Relaxed structures from a DFT study of interstitial Tc in Si (Fd-3m)

They can include metastable forms and reference structures, such as a clean host or a free molecule. Learned potentials proposed many of the starting structures, and made any amorphous part.

A periodic cell (Si256Tc, charge +1), relaxed in r2SCAN:
257
Lattice="-10.8885 10.8885 10.8885 10.8885 -10.8885 10.8885 10.8885 10.8885 -10.8885" pbc="T T T"
Si 9.516 6.814 -6.794
Si 6.813 9.516 -6.794
Si 8.153 8.154 -5.431
Si 9.525 4.083 -4.084
Si 6.795 6.795 -4.073
Si 12.241 6.794 -4.072
Si 4.083 9.526 -4.084
Si 9.516 9.516 -4.092
Si 6.793 12.241 -4.072
Si 10.888 2.722 -2.723
Si 8.167 5.442 -2.719
Si 13.613 5.438 -2.716
Si 5.441 8.167 -2.719
Si 10.887 8.169 -2.723
Si 2.722 10.888 -2.723
Si 8.169 10.887 -2.723
Si 5.438 13.613 -2.716
Si 9.526 1.361 -1.361
Si 14.971 1.363 -1.36
Si 6.806 4.081 -1.359
Si 12.247 4.081 -1.359
Si 4.081 6.807 -1.359
Si 9.525 6.806 -1.361
Si 1.36 9.527 -1.361
Si 6.806 9.526 -1.361
Si 4.08 12.248 -1.359
Si 1.362 14.972 -1.36
Si 5.443 -0.001 0.003
Si 10.888 0 -0.001
Si 16.333 0.001 0.003
Si 8.165 2.72 0.002
Si 13.609 2.721 0.001
Si 2.754 2.755 -0.033
Si -0.002 5.444 0.003
Si 5.45 5.45 -0.003
Si 10.888 5.445 0
Si 2.72 8.166 0.002
Si 8.167 8.168 0.001
Si 0 10.888 -0.001
Si 5.444 10.888 0
Si 2.72 13.61 0.001
Si 0.001 16.333 0.003
Si 1.408 1.408 1.314
Si 17.702 1.372 1.35
Si 1.372 17.702 1.35
Si 9.528 -1.361 1.362
Si 14.972 -1.359 1.363
Si 6.804 1.359 1.363
Si 12.248 1.361 1.362
Si 4.094 4.095 1.369
Si 9.526 4.083 1.361
Si 14.971 4.082 1.359
Si 1.358 6.805 1.363
Si 6.807 6.808 1.363
Si 12.249 6.805 1.36
Si -1.361 9.528 1.362
Si 4.083 9.527 1.361
Si 9.527 9.528 1.362
Si 1.36 12.249 1.362
Si 6.805 12.249 1.36
Si -1.359 14.972 1.363
Si 4.082 14.972 1.359
Si 5.443 -2.719 2.721
Si 10.888 -2.723 2.722
Si 16.333 -2.719 2.723
Tc -0.001 0 2.722
Si 2.733 0 2.722
Si 8.167 0 2.722
Si 13.609 0 2.722
Si 19.043 0 2.722
Si -0.001 2.734 2.722
Si 5.443 2.719 2.723
Si 10.888 2.723 2.722
Si 16.333 2.719 2.721
Si -2.72 5.444 2.721
Si 2.719 5.444 2.723
Si 8.166 5.444 2.722
Si 13.61 5.444 2.722
Si 0 8.168 2.722
Si 5.443 8.166 2.722
Si 10.888 8.166 2.722
Si -2.723 10.888 2.722
Si 2.722 10.888 2.722
Si 8.165 10.888 2.722
Si 0 13.609 2.722
Si 5.443 13.611 2.722
Si -2.72 16.333 2.723
Si 2.719 16.333 2.721
Si 0 19.043 2.722
Si 9.526 -4.083 4.083
Si 14.971 -4.082 4.085
Si 1.408 -1.408 4.13
Si 6.804 -1.359 4.081
Si 12.248 -1.361 4.083
Si -1.409 1.408 4.13
Si 4.074 1.372 4.095
Si 9.528 1.361 4.083
Si 14.972 1.359 4.081
Si 1.372 4.074 4.095
Si 6.805 4.082 4.085
Si 12.25 4.083 4.083
Si -1.359 6.805 4.081
Si 4.082 6.805 4.085
Si 9.527 6.805 4.084
Si -4.084 9.527 4.083
Si 1.36 9.528 4.083
Si 6.805 9.528 4.084
Si -1.361 12.249 4.083
Si 4.083 12.25 4.083
Si -4.083 14.972 4.085
Si 1.358 14.972 4.081
Si 10.888 -5.445 5.445
Si 8.165 -2.721 5.443
Si 13.609 -2.721 5.443
Si 5.443 0.001 5.441
Si 10.888 0 5.445
Si 16.333 -0.001 5.441
Si 8.167 2.721 5.443
Si 13.611 2.72 5.443
Si 0.001 5.444 5.441
Si 5.446 5.447 5.443
Si 10.888 5.445 5.445
Si -2.721 8.166 5.443
Si 2.72 8.167 5.443
Si 8.168 8.168 5.445
Si -5.445 10.888 5.445
Si 0 10.888 5.445
Si 5.444 10.889 5.445
Si -2.721 13.61 5.443
Si 2.72 13.611 5.443
Si -0.002 16.333 5.441
Si 2.755 -2.755 5.477
Si 0 0 5.456
Si 2.734 2.735 5.457
Si -2.756 2.755 5.477
Si 9.525 -6.806 6.805
Si 6.806 -4.081 6.803
Si 12.247 -4.081 6.803
Si 4.094 -1.353 6.817
Si 9.526 -1.361 6.805
Si 1.372 1.372 6.797
Si 6.805 1.363 6.804
Si 12.25 1.361 6.805
Si -1.353 4.095 6.817
Si 4.093 4.093 6.815
Si 9.529 4.081 6.803
Si 14.97 4.081 6.803
Si -4.082 6.807 6.803
Si 1.362 6.805 6.804
Si 6.807 6.807 6.804
Si 12.251 6.806 6.805
Si -6.807 9.526 6.805
Si -1.361 9.527 6.805
Si 4.08 9.529 6.803
Si 9.529 9.53 6.806
Si -4.081 12.248 6.803
Si 1.36 12.25 6.805
Si 6.806 12.251 6.805
Si 4.081 14.97 6.803
Si 8.167 -5.442 8.164
Si 13.613 -5.439 8.161
Si 5.45 -2.725 8.172
Si 10.888 -2.723 8.167
Si 2.719 0.001 8.166
Si 8.166 0 8.166
Si 0.001 2.719 8.166
Si 5.446 2.721 8.169
Si 10.888 2.722 8.167
Si -2.725 5.45 8.172
Si 2.721 5.447 8.169
Si 8.163 5.438 8.161
Si 13.609 5.442 8.164
Si -5.442 8.167 8.164
Si 0 8.166 8.166
Si 5.438 8.164 8.161
Si 10.889 8.169 8.167
Si -2.723 10.888 8.167
Si 2.722 10.889 8.167
Si 8.169 10.89 8.167
Si -5.439 13.613 8.161
Si 5.441 13.609 8.164
Si 9.516 -9.516 9.536
Si 6.795 -6.795 9.518
Si 12.241 -6.794 9.516
Si 4.081 -4.081 9.529
Si 9.525 -4.083 9.528
Si 1.358 -1.359 9.527
Si 6.807 -1.359 9.53
Si -1.359 1.359 9.527
Si 4.082 1.363 9.527
Si 9.527 1.362 9.527
Si -4.082 4.081 9.529
Si 1.362 4.082 9.527
Si 6.807 4.082 9.529
Si -6.796 6.795 9.518
Si -1.36 6.808 9.53
Si 4.081 6.807 9.529
Si 9.535 6.794 9.516
Si -9.517 9.516 9.536
Si -4.084 9.526 9.528
Si 1.361 9.528 9.527
Si 6.793 9.536 9.516
Si -6.794 12.241 9.516
Si 8.153 -8.154 10.876
Si 5.441 -5.442 10.89
Si 2.72 -2.721 10.888
Si 8.167 -2.721 10.89
Si 0 0 10.89
Si 5.443 0 10.888
Si -2.721 2.72 10.888
Si 2.72 2.721 10.889
Si 8.168 2.723 10.89
Si -5.442 5.442 10.89
Si 0 5.444 10.888
Si 5.438 5.438 10.886
Si 8.133 8.133 10.856
Si -8.154 8.154 10.876
Si -2.722 8.168 10.89
Si 2.722 8.168 10.89
Si 9.516 -6.814 12.238
Si 6.806 -4.083 12.248
Si 4.083 -1.361 12.249
Si 6.805 1.362 12.25
Si -1.361 4.083 12.249
Si -4.084 6.806 12.248
Si 1.361 6.805 12.25
Si -6.814 9.516 12.238
Si 9.48 9.48 12.202
Si 1.36 1.361 12.25
Si 4.08 4.081 12.251
Si 6.793 6.794 12.258
Si 5.444 -2.723 13.61
Si 2.722 0 13.611
Si 0 2.723 13.611
Si 5.444 2.722 13.611
Si -2.723 5.445 13.61
Si 2.722 5.445 13.611
Si 6.793 -6.794 14.963
Si 4.08 -4.081 14.97
Si 1.36 -1.361 14.971
Si -1.361 1.361 14.971
Si 4.083 1.361 14.972
Si -4.081 4.081 14.97
Si 1.36 4.083 14.972
Si -6.794 6.794 14.963
Si 5.438 -5.439 16.335
Si 2.72 -2.721 16.332
Si 0 0 16.331
Si -2.721 2.721 16.332
Si 2.72 2.72 16.333
Si -5.439 5.438 16.335
Si 5.441 5.442 16.332
Si 1.358 1.359 17.694
Si 4.081 4.081 17.692
Si 2.719 -0.001 19.055
Si -0.002 2.719 19.055
Si -0.001 0 21.765

A periodic cell (Si256Tc, net moment 1 μB), relaxed in r2SCAN:
257
Lattice="-10.8885 10.8885 10.8885 10.8885 -10.8885 10.8885 10.8885 10.8885 -10.8885" pbc="T T T"
Si 10.888 8.164 -8.166
Si 9.523 6.815 -6.806
Si 6.815 9.523 -6.806
Si 10.885 5.448 -5.449
Si 8.155 8.155 -5.445
Si 5.448 10.885 -5.449
Si 9.527 4.084 -4.086
Si 14.97 4.082 -4.082
Si 6.799 6.8 -4.081
Si 12.245 6.794 -4.074
Si 4.084 9.528 -4.086
Si 9.518 9.519 -4.104
Si 6.794 12.245 -4.074
Si 4.081 14.971 -4.082
Si 10.887 2.723 -2.723
Si 16.331 2.722 -2.721
Si 8.166 5.443 -2.723
Si 13.611 5.439 -2.715
Si 5.443 8.167 -2.723
Si 10.885 8.17 -2.73
Si 2.722 10.888 -2.723
Si 8.17 10.886 -2.73
Si 5.438 13.612 -2.715
Si 2.721 16.331 -2.721
Si 9.526 1.361 -1.361
Si 14.972 1.361 -1.358
Si 6.806 4.082 -1.361
Si 12.248 4.08 -1.357
Si 4.082 6.807 -1.361
Si 9.527 6.808 -1.365
Si 1.361 9.527 -1.361
Si 6.807 9.527 -1.365
Si 4.079 12.249 -1.357
Si 1.36 14.973 -1.358
Si 0 0 0
Si 5.44 -0.003 0.005
Si 10.888 0 0
Si 16.336 0.003 0.005
Si 8.165 2.721 0.001
Si 13.61 2.721 0.002
Si 2.75 2.751 -0.03
Si -0.003 5.44 0.005
Si 5.448 5.449 -0.002
Si 10.887 5.445 -0.001
Si 2.721 8.165 0.001
Si 8.167 8.168 -0.002
Si 0 10.888 0
Si 5.445 10.888 -0.002
Si 2.72 13.61 0.002
Si 0.002 16.336 0.005
Si 1.411 1.411 1.316
Si 9.527 -1.36 1.362
Si 14.973 -1.36 1.362
Si 6.803 1.36 1.362
Si 12.249 1.36 1.362
Si 17.703 1.365 1.362
Si 4.093 4.093 1.367
Si 9.526 4.084 1.361
Si 14.97 4.083 1.362
Si 1.359 6.804 1.362
Si 6.808 6.808 1.361
Si 12.248 6.807 1.36
Si -1.361 9.527 1.362
Si 4.084 9.527 1.361
Si 9.528 9.528 1.36
Si 1.36 12.25 1.362
Si 6.806 12.249 1.36
Si -1.36 14.973 1.362
Si 4.082 14.971 1.362
Si 1.365 17.703 1.363
Si 5.444 -2.72 2.721
Si 10.888 -2.723 2.722
Si 16.332 -2.72 2.723
Tc 0 0 2.722
Si 2.724 0 2.722
Si 8.165 0 2.722
Si 13.61 0 2.722
Si 19.052 0 2.722
Si -0.001 2.724 2.722
Si 5.444 2.72 2.723
Si 10.888 2.723 2.722
Si 16.332 2.72 2.721
Si -2.721 5.444 2.721
Si 2.72 5.444 2.723
Si 8.167 5.446 2.723
Si 13.609 5.446 2.721
Si 0 8.166 2.722
Si 5.445 8.167 2.723
Si 10.888 8.167 2.722
Si -2.724 10.888 2.722
Si 2.723 10.888 2.722
Si 8.167 10.888 2.722
Si -0.001 13.611 2.722
Si 5.445 13.61 2.721
Si -2.721 16.333 2.723
Si 2.72 16.333 2.721
Si 9.526 -4.084 4.084
Si 14.97 -4.083 4.082
Si 1.411 -1.411 4.129
Si 6.803 -1.36 4.083
Si 12.249 -1.36 4.082
Si -1.412 1.411 4.129
Si 4.073 1.365 4.082
Si 9.527 1.36 4.082
Si 14.973 1.36 4.083
Si 1.365 4.073 4.082
Si 6.806 4.083 4.082
Si 12.25 4.084 4.084
Si -1.36 6.804 4.083
Si 4.082 6.806 4.082
Si 9.528 6.807 4.085
Si -4.085 9.527 4.084
Si 1.36 9.527 4.082
Si 6.806 9.528 4.085
Si -1.361 12.25 4.082
Si 4.084 12.25 4.084
Si -4.083 14.971 4.082
Si 1.359 14.973 4.083
Si 5.448 -5.449 5.447
Si 10.887 -5.446 5.446
Si 8.165 -2.721 5.443
Si 13.61 -2.721 5.442
Si 0 0 5.445
Si 5.44 0.003 5.44
Si 10.888 0 5.444
Si 2.732 2.733 5.443
Si 8.166 2.721 5.442
Si 13.611 2.721 5.443
Si 0.002 5.44 5.44
Si 5.446 5.446 5.442
Si 10.889 5.445 5.446
Si -2.722 8.165 5.443
Si 2.72 8.167 5.442
Si 8.169 8.169 5.448
Si -5.446 10.888 5.446
Si 0 10.888 5.444
Si 5.445 10.889 5.446
Si -2.721 13.61 5.442
Si 2.721 13.612 5.443
Si 2.75 -2.751 5.474
Si -2.751 2.751 5.474
Si 9.527 -6.808 6.809
Si 6.806 -4.082 6.806
Si 12.248 -4.08 6.802
Si 4.094 -1.357 6.814
Si 9.527 -1.361 6.806
Si 1.369 1.37 6.784
Si 6.804 1.361 6.802
Si 12.249 1.361 6.806
Si -1.357 4.094 6.814
Si 4.088 4.089 6.808
Si 9.528 4.08 6.802
Si -4.083 6.807 6.806
Si 1.36 6.804 6.802
Si 6.806 6.806 6.803
Si 12.249 6.808 6.809
Si -6.808 9.527 6.809
Si -1.362 9.527 6.806
Si 4.079 9.528 6.802
Si 9.529 9.53 6.812
Si -4.08 12.249 6.802
Si 1.361 12.25 6.806
Si 6.807 12.25 6.809
Si 10.885 -8.17 8.174
Si 8.166 -5.443 8.167
Si 13.611 -5.439 8.159
Si 5.449 -2.723 8.174
Si 10.887 -2.723 8.167
Si 2.718 0.003 8.159
Si 8.165 0.001 8.165
Si 0.002 2.718 8.159
Si 5.445 2.722 8.166
Si 10.889 2.723 8.167
Si -2.724 5.45 8.174
Si 2.721 5.446 8.166
Si 8.165 5.439 8.159
Si -5.444 8.167 8.167
Si 0 8.166 8.166
Si 5.438 8.165 8.159
Si 10.891 8.17 8.174
Si -8.171 10.886 8.174
Si -2.723 10.888 8.167
Si 2.722 10.889 8.167
Si 8.17 10.891 8.174
Si -5.439 13.612 8.159
Si 9.518 -9.519 9.549
Si 6.799 -6.8 9.525
Si 12.245 -6.794 9.519
Si 4.082 -4.082 9.53
Si 9.527 -4.084 9.53
Si 1.358 -1.359 9.521
Si 6.808 -1.36 9.531
Si -1.359 1.359 9.521
Si 4.08 1.361 9.524
Si 9.527 1.361 9.527
Si -4.083 4.082 9.53
Si 1.361 4.081 9.524
Si 6.806 4.082 9.527
Si -6.8 6.8 9.525
Si -1.361 6.809 9.531
Si 4.081 6.806 9.527
Si 9.531 6.794 9.519
Si -9.519 9.519 9.549
Si -4.085 9.528 9.531
Si 1.361 9.527 9.527
Si 6.794 9.531 9.519
Si -6.794 12.245 9.519
Si 8.155 -8.155 10.89
Si 5.442 -5.442 10.891
Si 2.719 -2.719 10.885
Si 8.167 -2.722 10.891
Si 0 0 10.886
Si 5.442 0.001 10.887
Si -2.72 2.719 10.885
Si 2.72 2.721 10.887
Si 8.167 2.723 10.89
Si -5.443 5.442 10.891
Si 0 5.443 10.887
Si 5.439 5.44 10.886
Si 8.137 8.138 10.859
Si -8.156 8.155 10.89
Si -2.722 8.168 10.891
Si 2.723 8.167 10.89
Si 4.081 -1.36 12.248
Si 1.36 1.36 12.249
Si 6.804 1.362 12.249
Si -1.361 4.082 12.248
Si 4.08 4.08 12.25
Si 1.361 6.804 12.249
Si 9.477 9.477 12.204
Si 9.523 -6.815 12.251
Si 6.805 -4.082 12.251
Si -4.083 6.805 12.251
Si 6.795 6.795 12.256
Si -6.816 9.523 12.251
Si 5.442 -2.721 13.61
Si 2.721 0 13.611
Si 0 2.721 13.611
Si 5.442 2.721 13.612
Si -2.722 5.443 13.61
Si 2.721 5.443 13.612
Si 6.795 -6.795 14.966
Si 4.08 -4.08 14.972
Si 1.36 -1.36 14.973
Si -1.361 1.36 14.973
Si 4.081 1.36 14.973
Si -4.081 4.08 14.972
Si 1.36 4.082 14.973
Si -6.796 6.795 14.966
Si 5.439 -5.44 16.335
Si 2.72 -2.721 16.335
Si 0 0 16.335
Si -2.721 2.721 16.335
Si 2.719 2.719 16.336
Si 5.442 5.442 16.33
Si 1.358 1.359 17.7
Si 4.082 4.082 17.692

A periodic cell (Si256Tc, charge -1, net moment 2 μB), relaxed in r2SCAN:
257
Lattice="-10.8885 10.8885 10.8885 10.8885 -10.8885 10.8885 10.8885 10.8885 -10.8885" pbc="T T T"
Si 10.888 8.176 -8.166
Si 8.176 10.889 -8.166
Si 9.531 6.824 -6.809
Si 6.824 9.531 -6.809
Si 5.445 5.445 -5.445
Si 10.885 5.452 -5.448
Si 8.165 8.165 -5.443
Si 5.451 10.886 -5.448
Si 4.084 4.085 -4.085
Si 9.529 4.086 -4.086
Si 14.972 4.081 -4.082
Si 6.806 6.806 -4.084
Si 12.248 6.796 -4.074
Si 4.086 9.53 -4.086
Si 9.531 9.531 -4.102
Si 6.796 12.248 -4.074
Si 4.08 14.973 -4.082
Si 10.887 2.723 -2.722
Si 16.333 2.721 -2.721
Si 8.167 5.445 -2.723
Si 13.611 5.438 -2.716
Si 5.445 8.168 -2.723
Si 10.885 8.17 -2.729
Si 2.722 10.887 -2.722
Si 8.17 10.886 -2.729
Si 5.438 13.612 -2.716
Si 2.72 16.334 -2.721
Si 9.526 1.361 -1.36
Si 14.974 1.359 -1.358
Si 6.807 4.085 -1.362
Si 12.25 4.079 -1.356
Si 4.084 6.808 -1.362
Si 9.529 6.808 -1.364
Si 1.361 9.526 -1.36
Si 6.808 9.53 -1.364
Si 4.078 12.25 -1.356
Si 1.358 14.975 -1.358
Si -0.001 0 0.01
Si 5.436 -0.003 0.004
Si 10.888 0 0.001
Si 16.34 0.003 0.004
Si 2.747 2.747 -0.025
Si 8.163 2.721 0.002
Si 13.612 2.72 0.003
Si -0.004 5.437 0.004
Si 10.887 5.444 0
Si 5.45 5.45 -0.001
Si 2.72 8.163 0.002
Si 8.168 8.169 -0.001
Si -0.001 10.889 0.001
Si 5.444 10.887 0
Si 2.719 13.612 0.003
Si 0.002 16.34 0.004
Si 1.412 1.413 1.31
Si 4.064 -1.357 1.365
Si 9.525 -1.359 1.363
Si 14.977 -1.36 1.362
Si 6.799 1.36 1.362
Si 12.251 1.36 1.363
Si 17.712 1.358 1.365
Si -1.358 4.064 1.365
Si 4.092 4.092 1.363
Si 9.526 4.083 1.361
Si 14.974 4.08 1.364
Si 1.36 6.8 1.362
Si 6.809 6.81 1.361
Si 12.249 6.806 1.36
Si -1.36 9.526 1.363
Si 4.082 9.526 1.361
Si 9.528 9.529 1.36
Si 6.805 12.25 1.36
Si 1.359 12.251 1.363
Si -1.361 14.978 1.362
Si 4.08 14.975 1.364
Si 1.357 17.713 1.365
Si 5.436 -2.718 2.719
Si 10.888 -2.722 2.722
Si 16.34 -2.718 2.725
Tc -0.001 0 2.722
Si 2.712 0 2.722
Si 8.162 0 2.722
Si 13.614 0 2.722
Si -0.001 2.712 2.722
Si 5.436 2.718 2.725
Si 10.888 2.722 2.722
Si 16.34 2.718 2.719
Si -2.719 5.437 2.719
Si 2.718 5.437 2.725
Si 8.165 5.444 2.724
Si 13.611 5.444 2.721
Si -0.001 8.163 2.722
Si 5.444 8.166 2.724
Si 10.888 8.167 2.722
Si -2.722 10.889 2.722
Si 2.721 10.889 2.722
Si 8.166 10.889 2.722
Si -0.001 13.614 2.722
Si 5.444 13.611 2.721
Si -2.719 16.34 2.725
Si 2.718 16.34 2.719
Si 9.526 -4.083 4.083
Si 14.974 -4.08 4.081
Si 1.412 -1.413 4.135
Si 6.799 -1.36 4.083
Si 12.251 -1.359 4.082
Si -1.413 1.413 4.135
Si 4.064 1.358 4.08
Si 9.525 1.36 4.082
Si 14.977 1.36 4.083
Si 1.357 4.064 4.08
Si 6.802 4.08 4.081
Si 12.25 4.083 4.084
Si -1.361 6.8 4.083
Si 4.08 6.803 4.081
Si 9.527 6.806 4.085
Si -4.083 9.526 4.084
Si 1.359 9.526 4.082
Si 6.805 9.528 4.085
Si -1.36 12.251 4.082
Si 4.082 12.251 4.083
Si -4.081 14.975 4.081
Si 1.36 14.978 4.083
Si 10.887 -5.444 5.445
Si 8.163 -2.72 5.443
Si 13.612 -2.72 5.442
Si -0.001 0 5.435
Si 5.436 0.003 5.441
Si 10.888 0 5.444
Si 2.723 2.723 5.446
Si 8.164 2.72 5.442
Si 13.613 2.721 5.443
Si 0.003 5.437 5.441
Si 5.443 5.444 5.443
Si 10.889 5.444 5.445
Si -2.721 8.163 5.443
Si 2.719 8.165 5.442
Si 8.167 8.168 5.448
Si -5.445 10.887 5.445
Si -0.001 10.889 5.444
Si 5.444 10.89 5.445
Si -2.72 13.612 5.442
Si 2.72 13.614 5.443
Si 2.747 -2.747 5.47
Si -2.748 2.747 5.47
Si 9.529 -6.808 6.808
Si 6.807 -4.084 6.807
Si 12.25 -4.079 6.801
Si 4.092 -1.36 6.815
Si 9.526 -1.361 6.805
Si 1.357 1.358 6.787
Si 6.802 1.359 6.803
Si 12.25 1.361 6.805
Si -1.36 4.092 6.815
Si 4.082 4.082 6.805
Si 9.526 4.079 6.801
Si -4.085 6.808 6.807
Si 1.358 6.802 6.803
Si 6.803 6.804 6.803
Si 12.247 6.808 6.808
Si -6.809 9.53 6.808
Si -1.362 9.526 6.805
Si 4.078 9.527 6.801
Si 9.528 9.528 6.811
Si 6.808 12.247 6.808
Si -4.079 12.25 6.801
Si 1.361 12.251 6.805
Si 10.885 -8.17 8.174
Si 8.167 -5.445 8.167
Si 13.611 -5.438 8.161
Si 5.45 -2.723 8.173
Si 10.887 -2.723 8.167
Si 2.718 0.003 8.159
Si 8.165 0.001 8.167
Si 0.003 2.718 8.159
Si 5.443 2.721 8.166
Si 10.889 2.723 8.167
Si 2.72 5.444 8.166
Si 8.165 5.438 8.161
Si -2.723 5.45 8.173
Si -5.446 8.168 8.167
Si 0.001 8.166 8.167
Si 5.438 8.166 8.161
Si 10.891 8.17 8.174
Si -8.171 10.886 8.174
Si -2.723 10.887 8.167
Si 2.722 10.89 8.167
Si 8.17 10.892 8.174
Si -5.439 13.612 8.161
Si 9.53 -9.531 9.547
Si 6.806 -6.806 9.529
Si 12.248 -6.796 9.519
Si 4.084 -4.084 9.53
Si 9.529 -4.086 9.531
Si 1.36 -1.36 9.522
Si 6.809 -1.362 9.532
Si -1.361 1.36 9.522
Si 4.08 1.359 9.525
Si 9.527 1.362 9.528
Si -4.085 4.085 9.53
Si 1.358 4.08 9.525
Si 6.803 4.081 9.526
Si -6.807 6.806 9.529
Si -1.362 6.81 9.532
Si 4.08 6.804 9.526
Si 9.528 6.796 9.519
Si -9.532 9.531 9.547
Si -4.087 9.53 9.531
Si 1.362 9.527 9.528
Si 6.796 9.529 9.519
Si -6.797 12.248 9.519
Si 8.165 -8.165 10.888
Si 5.445 -5.445 10.89
Si 2.72 -2.72 10.886
Si 8.168 -2.724 10.891
Si -0.001 0 10.885
Si 5.444 0.001 10.888
Si -2.721 2.721 10.886
Si 2.719 2.72 10.887
Si 8.167 2.725 10.89
Si -5.446 5.445 10.89
Si 0.001 5.444 10.888
Si 5.438 5.438 10.888
Si 8.141 8.141 10.864
Si -8.166 8.165 10.888
Si -2.724 8.169 10.891
Si 2.725 8.168 10.89
Si 4.082 -1.361 12.249
Si 1.359 1.36 12.248
Si 6.805 1.362 12.25
Si -1.362 4.083 12.249
Si 4.078 4.079 12.249
Si 1.362 6.806 12.25
Si 9.475 9.476 12.198
Si 6.808 -4.086 12.252
Si -4.087 6.808 12.252
Si 6.796 6.796 12.251
Si 5.444 -2.723 13.61
Si 2.721 0 13.611
Si -0.001 2.722 13.611
Si 5.444 2.723 13.612
Si -2.723 5.444 13.61
Si 2.722 5.444 13.612
Si 6.796 -6.796 14.971
Si 4.078 -4.079 14.973
Si 1.359 -1.359 14.973
Si -1.36 1.36 14.973
Si 4.082 1.361 14.973
Si -4.079 4.079 14.973
Si 1.361 4.083 14.973
Si -6.797 6.796 14.971
Si 5.438 -5.438 16.334
Si 2.719 -2.72 16.335
Si -0.001 0 16.337
Si -2.72 2.72 16.335
Si 2.72 2.721 16.336
Si -5.439 5.438 16.334
Si 1.36 1.36 17.7
